Relaxed structures: Pm-3m KNiF3(110) on P42/mnm SnO2(100)

1 cell of KNiF3(110) on 3 of SnO2(100), with [1-10] along [01-1]; the film is strained by +3.6% and −1.2% in the plane and −0.6% along its normal. The learned potential PET-MAD placed the film on the substrate, for up to three pairs of terminations. DFT then relaxed up to 6 Å on each side of the interface, with the rest of the substrate held and the rest of the film rigid, and the same atoms of each slab alone.

The interface (42 F, 14 K, 14 Ni, 48 O and 24 Sn atoms), relaxed in r2SCAN+rVV10:
142
Lattice="3.2048 4.7519 0 -6.4097 4.7519 0 0 0 51.84" pbc="T T F"
O -0.001 1.725 6.672
O -3.206 6.477 6.672
O -0.001 6.477 6.672
Sn -1.603 2.321 7.707
Sn -4.808 7.073 7.707
Sn -1.603 7.073 7.707
O -3.205 3.425 8.566
O 0 3.425 8.566
O -3.205 8.177 8.566
O -4.809 5.725 9.224
O -1.604 5.725 9.224
O 1.601 5.725 9.224
Sn -0.001 0.005 10.108
Sn -3.206 4.757 10.108
Sn -0.001 4.757 10.108
O -4.809 3.822 11.016
O -1.604 3.822 11.016
O 1.601 3.822 11.016
O 0 1.451 11.568
O -3.205 6.203 11.568
O 0 6.203 11.568
Sn -1.602 2.376 12.48
Sn 1.602 2.376 12.48
Sn -1.602 7.128 12.48
O -3.205 3.299 13.404
O 0 3.3 13.404
O -3.205 8.052 13.404
O -4.807 5.676 13.933
O -1.602 5.676 13.933
O 1.602 5.676 13.933
Sn 0 0 14.856
Sn -3.205 4.752 14.856
Sn 0 4.752 14.856
O -4.807 3.828 15.78
O -1.602 3.828 15.78
O 1.602 3.828 15.78
O 0 1.452 16.309
O -3.205 6.204 16.309
O 0 6.204 16.309
Sn -1.602 2.376 17.232
Sn 1.602 2.376 17.232
Sn -1.602 7.128 17.232
O -3.205 3.299 18.156
O 0 3.3 18.156
O -3.205 8.052 18.156
O -4.807 5.676 18.685
O -1.602 5.676 18.685
O 1.602 5.676 18.685
Sn 0 0 19.608
Sn -3.205 4.752 19.608
Sn 0 4.752 19.608
O -4.801 3.817 20.526
O -1.607 3.84 20.527
O 1.602 3.821 20.519
O -0.007 1.457 21.058
O -3.205 6.182 21.073
O 0.01 6.203 21.084
Sn -1.597 2.421 21.988
Sn 1.591 2.368 21.985
Sn -1.596 7.105 21.982
O -3.188 8.051 22.837
O 0 3.38 22.853
O -3.222 3.312 22.958
O -4.818 5.697 23.466
O -1.621 5.742 23.542
O 1.643 5.795 23.461
Sn -3.224 9.444 24.28
Sn 0.03 4.785 24.372
Sn -3.215 4.718 24.454
O 1.615 3.856 25.143
O -4.927 4.027 25.47
O -1.535 4.005 25.46
F -3.516 6.145 25.919
F 0.345 6.251 25.852
F -0.033 1.478 26.833
Ni -1.69 2.731 27.033
Ni -4.747 5.088 27.171
K -1.581 6.379 27.433
K 1.592 3.835 27.546
F -3.232 3.865 27.533
F -0.766 3.875 28.547
F 0.901 6.241 28.612
F -2.476 8.704 28.612
F -4.108 6.295 28.681
K -0.028 1.536 30.028
Ni -0.003 5.089 30.008
F -1.605 6.287 30.041
K -3.196 3.901 30.079
F 1.588 3.898 30.145
Ni -3.216 7.474 30.051
F -0.824 3.91 31.411
F -3.996 6.282 31.447
F 0.781 6.279 31.427
F -2.396 8.655 31.427
F -0.007 1.529 32.825
Ni -1.609 2.717 32.825
F -3.212 3.905 32.825
K 1.596 3.905 32.825
Ni -4.814 5.093 32.825
K -1.609 6.281 32.825
F -0.808 3.905 34.222
F -4.013 6.281 34.222
F 0.795 6.281 34.222
F -2.41 8.657 34.222
K -0.007 1.529 35.62
K -3.212 3.905 35.62
F 1.596 3.905 35.62
Ni -0.007 5.093 35.62
F -1.609 6.281 35.62
Ni -3.212 7.469 35.62
F -0.808 3.905 37.017
F -4.013 6.281 37.017
F 0.795 6.281 37.017
F -2.41 8.657 37.017
F -0.007 1.529 38.414
Ni -1.609 2.717 38.414
F -3.212 3.905 38.414
K 1.596 3.905 38.414
Ni -4.814 5.093 38.414
K -1.609 6.281 38.414
F -0.808 3.905 39.811
F -4.013 6.281 39.811
F 0.795 6.281 39.811
F -2.41 8.657 39.811
K -0.031 1.502 41.174
K -3.236 3.879 41.174
F 1.607 3.918 41.204
Ni -0.009 5.087 41.212
F -1.597 6.294 41.204
Ni -3.213 7.462 41.212
F -0.858 3.827 42.46
F -4.063 6.203 42.46
F 0.725 6.18 42.735
F -2.48 8.556 42.734
Ni -1.569 2.76 43.887
Ni -4.774 5.135 43.887
F -0.13 1.344 43.985
F -3.335 3.72 43.984
K 1.565 3.738 44.171
K -1.64 6.114 44.171
F -0.78 3.87 45.169
F -3.985 6.246 45.169

The strained slab of Pm-3m KNiF3(110) alone (42 F, 14 K and 14 Ni atoms), relaxed in r2SCAN+rVV10:
70
Lattice="3.2048 4.7519 0 -6.4097 4.7519 0 0 0 33.6" pbc="T T F"
F 0.718 6.165 7.27
F -3.941 6.391 7.271
K 1.594 3.902 8.257
K -1.611 6.277 8.332
F -3.214 3.902 8.427
F -0.009 1.525 8.489
Ni -1.695 2.595 8.489
Ni -4.732 5.209 8.49
F -0.775 3.957 9.657
F -2.446 8.598 9.657
F -4.037 6.207 9.996
F 0.817 6.349 9.995
K -0.007 1.527 11.247
K -3.212 3.901 11.224
F 1.596 3.903 11.193
Ni -0.02 5.07 11.212
F -1.61 6.278 11.223
Ni -3.198 7.487 11.212
F -0.832 3.851 12.557
F -2.384 8.707 12.557
F 0.767 6.221 12.668
F -3.983 6.338 12.669
F -0.004 1.528 14.003
Ni -1.607 2.716 14.003
F -3.209 3.904 14.003
K 1.598 3.904 14.003
Ni -4.811 5.092 14.003
K -1.607 6.28 14.003
F -0.805 3.904 15.4
F -4.01 6.28 15.4
F 0.797 6.28 15.4
F -2.408 8.656 15.4
K -0.004 1.528 16.797
K -3.209 3.904 16.797
F 1.598 3.904 16.797
Ni -0.004 5.092 16.797
F -1.607 6.28 16.797
Ni -3.209 7.468 16.797
F -0.805 3.904 18.194
F -4.01 6.28 18.194
F 0.797 6.28 18.194
F -2.408 8.656 18.194
F -0.004 1.528 19.591
Ni -1.607 2.716 19.591
F -3.209 3.904 19.591
K 1.598 3.904 19.591
Ni -4.811 5.092 19.591
K -1.607 6.28 19.591
F -0.805 3.904 20.988
F -4.01 6.28 20.988
F 0.797 6.28 20.988
F -2.408 8.656 20.988
K -0.029 1.501 22.352
K -3.233 3.877 22.352
F 1.61 3.917 22.382
Ni -0.006 5.085 22.39
F -1.595 6.292 22.382
Ni -3.211 7.461 22.39
F -0.855 3.825 23.638
F -4.06 6.202 23.637
F 0.727 6.178 23.912
F -2.478 8.554 23.912
Ni -1.566 2.758 25.064
Ni -4.771 5.134 25.065
F -0.128 1.342 25.162
F -3.332 3.718 25.162
K 1.568 3.737 25.349
K -1.638 6.113 25.349
F -0.778 3.868 26.346
F -3.983 6.244 26.346
